Relaxed surfaces of Ba3TeO2 (Immm)

Miller indices refer to the conventional cell with roughly a = 4.7 Å, b = 5.4 Å, c = 13.5 Å. A slab's termination, or an adsorbate's site, needn't be the most stable one. Unless it was free, the lattice is the bulk crystal's, which may come from another functional.

A (011) slab with H added as an adsorbate (12 Ba, 1 H, 8 O and 4 Te atoms, net moment 0.9 μB), relaxed in RPBE with the first 17 atoms held:
25
Lattice="7.8283 0 0 -2.805 8.9424 0 0 0 26.1871" pbc="T T F"
Te 5.923 1.874 6.901
Ba 2.507 3.11 7.746
Ba 1.198 7.867 7.829
O 1.095 5.27 8.425
O 2.323 0.674 8.509
Ba 7.748 0.128 9.3
Ba 6.463 4.343 9.256
O 4.082 3.736 10.241
O 2.679 8.207 10.241
Ba 3.666 1.15 10.714
Ba 2.263 5.621 10.714
Te 0.301 2.55 11.844
Te -1.101 7.021 11.844
Ba 4.765 3.95 12.973
Ba 3.362 8.421 12.973
O 4.349 1.364 13.446
O 2.947 5.835 13.446
Ba 0.764 5.182 14.356
Ba 1.962 0.592 14.486
O 4.509 8.816 15.274
O 5.884 4.313 15.541
Ba 5.57 1.519 15.952
Ba 4.225 6.547 16.127
H -1.372 4.474 16.313
Te 0.909 7.591 16.829

A (011) slab with H added as an adsorbate (12 Ba, 1 H, 8 O and 4 Te atoms, net moment 1 μB), relaxed in RPBE with the first 17 atoms held:
25
Lattice="7.8283 0 0 -2.805 8.9424 0 0 0 26.1871" pbc="T T F"
Te 5.923 1.874 6.901
Ba 2.507 3.11 7.746
Ba 1.198 7.867 7.829
O 1.095 5.27 8.425
O 2.323 0.674 8.509
Ba 7.748 0.128 9.3
Ba 6.463 4.343 9.256
O 4.082 3.736 10.241
O 2.679 8.207 10.241
Ba 3.666 1.15 10.714
Ba 2.263 5.621 10.714
Te 0.301 2.55 11.844
Te -1.101 7.021 11.844
Ba 4.765 3.95 12.973
Ba 3.362 8.421 12.973
O 4.349 1.364 13.446
O 2.947 5.835 13.446
Ba 2.16 0.622 14.339
Ba 0.504 5.134 14.527
O 5.799 4.259 15.32
O 4.632 8.859 15.445
Ba 4.158 6.086 15.946
Ba 5.512 1.876 16.02
H -2.709 8.916 16.287
Te 0.943 7.721 16.759

A (011) slab with H added as an adsorbate (12 Ba, 1 H, 8 O and 4 Te atoms, net moment 1 μB), relaxed in RPBE with the first 17 atoms held:
25
Lattice="7.8283 0 0 -2.805 8.9424 0 0 0 26.1871" pbc="T T F"
Te 5.923 1.874 6.901
Ba 2.507 3.11 7.746
Ba 1.198 7.867 7.829
O 1.095 5.27 8.425
O 2.323 0.674 8.509
Ba 7.748 0.128 9.3
Ba 6.463 4.343 9.256
O 4.082 3.736 10.241
O 2.679 8.207 10.241
Ba 3.666 1.15 10.714
Ba 2.263 5.621 10.714
Te 0.301 2.55 11.844
Te -1.101 7.021 11.844
Ba 4.765 3.95 12.973
Ba 3.362 8.421 12.973
O 4.349 1.364 13.446
O 2.947 5.835 13.446
Ba 2.106 0.694 14.567
Ba 0.611 5.1 14.559
O 4.735 8.762 15.15
O 5.955 4.365 15.242
H 1.033 2.797 15.785
Ba 4.518 6.388 15.912
Ba 6.267 1.887 15.955
Te 1.329 7.795 16.845

A (011) slab (12 Ba, 8 O and 4 Te atoms), relaxed in RPBE with the first 17 atoms held:
24
Lattice="7.8283 0 0 -2.805 8.9424 0 0 0 26.1871" pbc="T T F"
Te 5.923 1.874 6.901
Ba 2.507 3.11 7.746
Ba 1.198 7.867 7.829
O 1.095 5.27 8.425
O 2.323 0.674 8.509
Ba 7.748 0.128 9.3
Ba 6.463 4.343 9.256
O 4.082 3.736 10.241
O 2.679 8.207 10.241
Ba 3.666 1.15 10.714
Ba 2.263 5.621 10.714
Te 0.301 2.55 11.844
Te -1.101 7.021 11.844
Ba 4.765 3.95 12.973
Ba 3.362 8.421 12.973
O 4.349 1.364 13.446
O 2.947 5.835 13.446
Ba 2.083 0.5 14.393
Ba 0.564 5.228 14.43
O 4.709 8.894 15.176
O 5.928 4.295 15.268
Ba 5.826 1.709 15.852
Ba 4.516 6.464 15.94
Te 1.107 7.696 16.784

A (103) slab (18 Ba, 12 O and 6 Te atoms), relaxed in RPBE:
36
Lattice="10.2567 0 0 3.0602 10.7789 0 0 0 25.6656" pbc="T T F"
Ba 9.992 0.042 8.097
Ba 5.651 3.863 9.218
Ba 7.121 9.753 9.212
Te 9.149 3.082 9.259
Te 10.855 8.7 9.43
O 4.637 10.45 9.472
O 4.848 1.551 9.605
O 6.571 7.252 9.61
Ba 2.408 2.451 10.005
O 3.553 4.784 10.097
Ba 4.07 7.306 10.103
Ba 8.474 6.405 10.793
Ba 6.889 0.871 11.287
Ba 4.08 10.588 12.396
O 1.804 2.355 12.472
Ba 2.757 4.929 12.649
O 3.538 7.704 12.615
Te 6.205 4.062 12.833
Te 7.735 9.452 12.833
Ba 9.652 3.196 13.017
O 8.871 0.421 13.051
O 10.606 5.77 13.194
Ba 11.39 8.315 13.269
Ba 5.521 7.253 14.379
Ba 3.935 1.72 14.872
Ba 8.34 0.818 15.563
O 8.856 3.34 15.568
Ba 10.001 5.674 15.661
O 5.839 0.872 16.056
O 7.562 6.573 16.06
O 10.833 8.454 16.194
Te 4.615 10.204 16.235
Ba 6.758 4.261 16.448
Te 3.26 5.042 16.407
Ba 8.349 9.15 16.454
Ba 2.418 8.083 17.568

A (010) slab (9 Ba, 6 O and 3 Te atoms), relaxed in RPBE:
18
Lattice="4.686 0 0 0 13.8486 0 0 0 21.4025" pbc="T T F"
Ba 2.343 3.987 7.905
Ba 2.343 9.862 7.905
O 0 2.562 8.049
Te 0 6.924 7.964
O 0 11.286 8.049
Ba 0 0 8.114
Te 2.343 0 10.701
Ba 0 3.107 10.701
O 2.343 4.246 10.701
Ba 2.343 6.924 10.701
O 2.343 9.602 10.701
Ba 0 10.742 10.701
Ba 0 0 13.288
O 0 2.562 13.354
Te 0 6.924 13.438
O 0 11.286 13.354
Ba 2.343 3.987 13.497
Ba 2.343 9.862 13.497

A (010) slab with H added as an adsorbate (18 Ba, 1 H, 12 O and 6 Te atoms), relaxed in RPBE with the first 24 atoms held:
37
Lattice="9.372 0 0 0 13.8486 0 0 0 21.4025" pbc="T T F"
Ba 2.343 3.987 6.655
Ba 7.029 3.987 6.655
Te 0 6.924 6.714
Te 4.686 6.924 6.714
Ba 2.343 9.862 6.655
Ba 7.029 9.862 6.655
O 0 2.562 6.799
O 4.686 2.562 6.799
O 0 11.286 6.799
O 4.686 11.286 6.799
Ba 0 0 6.864
Ba 4.686 0 6.864
Te 2.343 0 9.451
Te 7.029 0 9.451
Ba 0 3.107 9.451
Ba 4.686 3.107 9.451
O 2.343 4.246 9.451
O 7.029 4.246 9.451
Ba 2.343 6.924 9.451
Ba 7.029 6.924 9.451
O 2.343 9.602 9.451
O 7.029 9.602 9.451
Ba 0 10.742 9.451
Ba 4.686 10.742 9.451
O 9.37 2.79 12.113
O 4.685 11.201 12.118
O 0 11.297 12.099
Te 4.686 6.904 12.194
Te 9.371 6.977 12.225
Ba 4.685 13.578 12.176
Ba 9.37 13.789 12.178
Ba 2.139 4.138 12.274
Ba 7.229 4.137 12.273
Ba 2.326 9.857 12.258
Ba 7.046 9.857 12.258
O 4.679 2.62 12.403
H 4.682 2.704 13.374

A (010) slab with H added as an adsorbate (18 Ba, 1 H, 12 O and 6 Te atoms), relaxed in RPBE with the first 24 atoms held:
37
Lattice="9.372 0 0 0 13.8486 0 0 0 21.4025" pbc="T T F"
Ba 2.343 3.987 6.655
Ba 7.029 3.987 6.655
Te 0 6.924 6.714
Te 4.686 6.924 6.714
Ba 2.343 9.862 6.655
Ba 7.029 9.862 6.655
O 0 2.562 6.799
O 4.686 2.562 6.799
O 0 11.286 6.799
O 4.686 11.286 6.799
Ba 0 0 6.864
Ba 4.686 0 6.864
Te 2.343 0 9.451
Te 7.029 0 9.451
Ba 0 3.107 9.451
Ba 4.686 3.107 9.451
O 2.343 4.246 9.451
O 7.029 4.246 9.451
Ba 2.343 6.924 9.451
Ba 7.029 6.924 9.451
O 2.343 9.602 9.451
O 7.029 9.602 9.451
Ba 0 10.742 9.451
Ba 4.686 10.742 9.451
O 4.784 2.596 12.058
O 9.273 2.597 12.058
O 4.692 11.232 12.099
O 9.364 11.232 12.099
Ba 0.114 0.029 12.209
Ba 4.572 0.029 12.21
Te 4.693 6.942 12.249
Te 9.364 6.941 12.249
Ba 7.028 3.887 12.263
Ba 2.343 10 12.291
Ba 7.029 9.992 12.266
Ba 2.341 3.572 12.411
H 2.342 0.729 13.383
